Crystal record: Y3Ir2In4 (P-6)

The starting structure is a guess, made by putting other elements into another crystal's structure, and relaxing or resizing it with learned potentials.

Our DFT code relaxed the cell in r2SCAN, with our DFT code's soft PAW datasets, plane waves to 500 eV, Gaussian smearing of 0.1 eV. A copy was also relaxed with PBEsol (our DFT code), the machine-learned potential SevenNet-0 and the hybrid HSE06 (our DFT code).

Computing times, on virtual CPUs of a shared AMD EPYC server
Method | k-points | One run
r2SCAN (our DFT code) | 5×5×9 | 63 s on 1 CPU
r2SCAN (VASP) | 5×5×9 | not given
PBEsol (our DFT code) | 5×5×9 | 34 s on 1 CPU
MS-B86bl (VASP) | 5×5×9 | not given
r2SCAN+D3(BJ)-ATM (our DFT code) | 5×5×9 | 1.7 min on 2 CPUs
HSE06 (our DFT code) | 5×5×9 | 42 s on 8 CPUs
HISS (our DFT code) | 5×5×9 | 43 s on 8 CPUs
SevenNet-0 | n/a | under 1 s on 1 CPU
One run is the wall time to compute the 9-atom cell from scratch, at fixed geometry with those k-points, plus any analysis of its bands, orbitals and charges, which differs between methods.

HSE06 tends to make a metal's bands too wide and its moments too large, so a GGA is often nearer to measurement. The density of states is a broadened average over interpolated bands, and can be 20% or more from the value at the Fermi level itself.

Formation energy (eV/atom): r2SCAN gives −0.777, PBEsol gives −0.674, SevenNet-0 gives −0.658, HSE06 gives −0.789
Bulk modulus (GPa): PBEsol gives 96, SevenNet-0 gives 81, HSE06 gives 93
Density of states within 0.4 eV of E_F (states/eV per atom): r2SCAN gives 0.53, PBEsol gives 0.57, HSE06 gives 0.45
Shear modulus (GPa): PBEsol gives 40, SevenNet-0 gives 15, HSE06 gives 39

At 0 K, PBEsol finds no imaginary vibration at the zone centre.

The crystal is hexagonal (P-6). Its primitive cell in extended XYZ format, in Å:
9
Lattice="7.7958 0 0 -3.8979 6.7514 0 0 0 3.8554" pbc="T T T"
Y 0.808 6.53 0
Y -2.162 4.186 0
Y 1.354 2.787 0
In 3.898 2.25 1.928
In -1.912 6.744 1.928
In -0.987 1.724 1.928
In 2.899 5.035 1.928
Ir 0 0 0
Ir 0 4.501 1.928